Relaxed surfaces of Ba3SrTi4O12 (I4mm)

Miller indices refer to the conventional cell with roughly a = 8.0 Å, c = 8.4 Å. A slab's termination, or an adsorbate's site, needn't be the most stable one. Unless it was free, the lattice is the bulk crystal's, which may come from another functional.

A (100) slab (9 Ba, 36 O, 3 Sr and 12 Ti atoms), relaxed in r2SCAN:
60
Lattice="7.9115 0 0 0 8.1232 0 0 0 27.7218" pbc="T T F"
O 3.956 1.474 7.822
O 0 1.558 7.805
O 2.008 3.682 7.904
O 5.903 3.682 7.904
Ti 2.003 2.003 8.015
Ti 5.909 2.003 8.015
Ba 0 4.247 9.71
Ba 3.956 4.301 9.708
O 2.02 1.775 9.829
O 5.891 1.775 9.829
Ba 0 8.055 9.937
O 2.028 6.196 9.986
O 5.883 6.196 9.986
Sr 3.956 0.045 10.114
O 0 2.001 11.792
O 3.956 1.984 11.847
O 1.966 3.95 11.759
O 5.946 3.95 11.759
Ti 1.983 6.205 11.836
Ti 5.928 6.205 11.836
Ti 1.962 2.146 11.907
Ti 5.949 2.146 11.907
O 0 6.02 11.876
O 3.956 6.074 11.913
O 1.983 8.085 11.937
O 5.928 8.085 11.937
Ba 3.956 0.008 13.861
O 1.927 2.109 13.861
O 5.985 2.109 13.861
Ba 3.956 4.151 13.861
Sr 0 4.252 13.861
O 1.931 5.958 13.861
O 5.98 5.958 13.861
Ba 0 8.12 13.861
Ti 1.962 2.146 15.815
Ti 5.949 2.146 15.815
O 0 6.02 15.846
O 3.956 6.074 15.808
O 1.983 8.085 15.784
O 5.928 8.085 15.784
O 0 2.001 15.93
O 3.956 1.984 15.875
Ti 1.983 6.205 15.886
Ti 5.928 6.205 15.886
O 1.966 3.95 15.963
O 5.946 3.95 15.963
Sr 3.956 0.045 17.608
O 2.028 6.196 17.736
O 5.883 6.196 17.736
Ba 0 8.055 17.785
O 2.02 1.775 17.893
O 5.891 1.775 17.893
Ba 0 4.247 18.012
Ba 3.956 4.301 18.014
Ti 2.003 2.003 19.707
Ti 5.909 2.003 19.707
O 2.008 3.682 19.818
O 5.903 3.682 19.818
O 3.956 1.474 19.9
O 0 1.558 19.916

A (310) slab (15 Ba, 60 O, 5 Sr and 20 Ti atoms), relaxed in r2SCAN with the first 36 atoms held:
100
Lattice="8.1232 0 0 -4.0616 12.5092 0 0 0 28.329" pbc="T T F"
O 0.143 0.034 12.279
Ti 1.977 0.008 12.292
Ba 0.015 6.255 12.296
Ba 4.076 6.255 12.296
O 0.143 12.475 12.313
Ti 1.977 12.501 12.3
O 2.125 1.878 12.916
O 6.194 1.882 12.904
O -1.929 8.149 12.927
O 2.125 8.137 12.923
O 0.143 3.736 13.513
Ti 1.977 3.749 13.539
Sr -0.052 10.007 13.547
Ba 4.081 10.007 13.547
O 4.205 3.77 13.581
Ti 6.038 3.757 13.555
O 2.132 5.623 14.19
O 6.187 5.627 14.178
O -1.929 11.866 14.167
O 2.125 11.878 14.17
Ba 0.015 1.251 14.798
Ba 4.076 1.251 14.798
Ti -2.085 7.498 14.802
O 0.143 7.54 14.781
Ti 1.977 7.513 14.794
O 4.205 7.471 14.815
O 2.132 3.145 15.429
O 6.187 3.133 15.425
O -1.929 9.388 15.406
O 2.125 9.384 15.418
Ba 0.02 5.004 16.049
Sr 4.01 5.004 16.049
O 0.143 11.241 16.014
Ti 1.977 11.254 16.041
Ti -2.085 11.262 16.057
O 4.205 11.276 16.083
O 2.711 0.272 7.76
O 5.563 0.288 7.797
O 2.149 5.957 8.064
O 0.066 1.167 8.53
Ba 0.148 7.54 8.536
Ti 1.871 1.409 8.69
Ti 6.39 1.449 8.713
Sr 3.968 7.452 8.863
O 6.049 3.281 8.992
O 2.293 3.191 9.052
O 2.155 9.269 9.198
O -1.982 9.374 9.169
Ti 1.977 5.007 9.534
Ba 0.045 11.336 9.45
O 0.08 5 9.703
Ba 4.044 11.149 9.654
O 4.26 5.151 9.806
Ti 6.095 4.933 9.905
O -1.873 6.859 10.131
O 2.127 0.702 10.41
O 6.174 0.758 10.426
O 2.075 6.905 10.503
Ti -2.017 8.856 10.917
O 4.227 8.73 11.014
O 0.092 8.81 11.036
Ti 1.961 8.758 11.012
Ba 4.044 2.584 11.052
Sr 0.089 2.589 11.211
O 6.213 4.346 11.636
O -1.948 10.679 11.623
O 2.163 10.704 11.619
O 2.089 4.298 11.695
O 2.136 6.907 16.632
O 2.1 0.554 16.715
O 6.221 0.592 16.699
O -1.97 6.845 16.687
Ba 4.019 8.654 17.243
O 0.122 2.497 17.327
Ba 0.089 8.692 17.304
Ti 6.068 2.414 17.417
Ti 2.02 2.522 17.36
O 4.209 2.525 17.354
O 2.16 4.351 17.877
O -1.894 10.588 17.95
O 2.085 10.653 17.956
O 6.195 4.378 18.216
Sr 0.038 0.102 18.402
Ti 6.07 6.302 18.424
O 0.068 6.138 18.599
O 4.246 6.172 18.582
Ti 1.936 6.246 18.824
Ba 0.01 12.447 18.931
O 6.262 1.81 19.133
O 2.072 1.916 19.151
O -1.889 8.008 19.277
O 2.027 8.119 19.257
Ti -2.209 9.851 19.641
Ba 3.998 3.75 19.749
Ti 2.357 9.941 19.676
Ba 0.115 3.669 19.793
O 4.147 10.37 19.821
O 2.08 5.361 20.33
O -1.264 10.826 20.62
O 1.454 10.986 20.627

A (310) slab (21 Ba, 84 O, 7 Sr and 28 Ti atoms), relaxed in r2SCAN with the first 45 atoms held:
140
Lattice="8.1232 0 0 -4.0616 12.5092 0 0 0 33.3327" pbc="T T F"
O 4.205 3.77 13.581
O 2.132 5.623 14.19
O 6.187 5.627 14.178
O -1.929 11.866 14.167
O 2.125 11.878 14.17
Ba 0.015 1.251 14.798
Ba 4.076 1.251 14.798
Ti -2.085 7.498 14.802
O 0.143 7.54 14.781
Ti 1.977 7.513 14.794
O 4.205 7.471 14.815
O 2.132 3.145 15.429
O 6.187 3.133 15.425
O -1.929 9.388 15.406
O 2.125 9.384 15.418
Ba 0.02 5.004 16.049
Sr 4.01 5.004 16.049
O 0.143 11.241 16.014
Ti 1.977 11.254 16.041
Ti -2.085 11.262 16.057
O 4.205 11.276 16.083
O 2.125 0.624 16.68
O 6.194 0.62 16.692
O -1.936 6.874 16.672
O 2.132 6.862 16.668
O 0.143 2.467 17.317
Ti 1.977 2.494 17.304
O 4.205 2.536 17.283
Ti 6.038 2.51 17.296
Ba 0.015 8.756 17.3
Ba 4.076 8.756 17.3
O 2.132 4.384 17.907
O 6.187 4.38 17.919
O -1.936 10.639 17.927
O 2.132 10.651 17.931
O 4.205 6.237 18.516
Ti 6.038 6.251 18.543
Ba 4.081 0 18.551
Sr 8.071 0 18.551
O 0.143 6.272 18.585
Ti 1.977 6.259 18.559
O 2.125 1.871 19.174
O 6.194 1.859 19.17
O -1.929 8.125 19.194
O 2.125 8.129 19.182
O 2.66 0.254 7.733
O 5.593 0.297 7.787
O 2.165 5.967 8.061
Ba 0.144 7.515 8.522
O 0.073 1.22 8.648
Ti 1.893 1.409 8.712
Ti 6.383 1.462 8.738
Sr 3.993 7.449 8.861
O 2.337 3.195 9.046
O 6.031 3.289 9.005
O 2.162 9.276 9.19
O -1.992 9.366 9.161
Ba 0.04 11.342 9.404
Ti 2.001 4.997 9.517
O 0.11 5 9.704
Ba 4.071 11.171 9.657
O 4.244 5.163 9.835
Ti 6.087 4.935 9.936
O -1.866 6.859 10.115
O 2.207 0.677 10.397
O 6.121 0.757 10.436
O 2.086 6.92 10.513
Ti -2.006 8.856 10.912
O 4.22 8.73 11.016
O 0.099 8.807 11.014
Ti 1.973 8.763 10.975
Ba 4.065 2.586 11.087
Sr 0.059 2.568 11.242
O 6.218 4.363 11.649
O -1.934 10.645 11.63
O 2.157 10.703 11.617
O 2.081 4.303 11.719
O 0.166 0.041 12.194
Ba 0.052 6.289 12.264
Ba 4.059 6.294 12.321
Ti -2.066 12.506 12.315
O 0.135 12.47 12.299
Ti 1.949 12.456 12.3
O 2.108 1.846 12.915
O 6.206 1.916 12.921
O -1.91 8.106 12.931
O 2.096 8.183 12.969
O 0.114 3.744 13.537
Ti 1.984 3.799 13.521
Sr -0.053 9.947 13.519
Ba 4.091 9.976 13.513
Ti 6.052 3.744 13.637
Ti 2.001 10.006 19.724
Ba 0.024 3.792 19.845
Ba 4.079 3.794 19.812
Ti -2.089 9.956 19.825
O 0.158 9.981 19.802
O 4.176 10.036 19.798
O 6.208 5.634 20.385
O 2.107 5.691 20.447
O 2.142 11.848 20.427
O -1.943 11.92 20.438
O 0.122 1.223 21.003
Ti 1.935 1.245 21.003
Ti 6.081 1.284 21.048
Sr -0.095 7.455 21.042
O 4.234 1.24 21.144
Ba 4.118 7.448 21.085
O -1.922 9.403 21.609
O 2.145 3.116 21.686
O 6.183 3.067 21.717
O 2.092 9.319 21.676
Ba -0.01 11.172 22.213
O 4.194 4.983 22.338
Ba 4.137 11.178 22.307
Ti 2.004 4.91 22.427
O 0.137 5.03 22.372
Ti 6.097 4.997 22.41
O -1.902 6.837 22.875
O 6.284 0.591 22.962
O 2.046 0.669 22.968
O 2.142 6.872 23.25
Sr 4.073 2.572 23.383
Ti 1.995 8.796 23.396
O 4.154 8.633 23.594
O 0.165 8.659 23.568
Ti -2.109 8.745 23.847
Ba 0.028 2.418 23.995
O 2.2 4.305 24.142
O 6.139 4.414 24.172
O -2.02 10.612 24.249
O 2.167 10.502 24.259
Ti 1.864 12.345 24.632
Ti -1.701 12.438 24.66
O 4.154 0.357 24.776
Ba 4.169 6.177 24.812
Ba -0.042 6.263 24.765
O -1.976 7.851 25.347
O 6.86 0.79 25.646
O 1.479 0.956 25.654
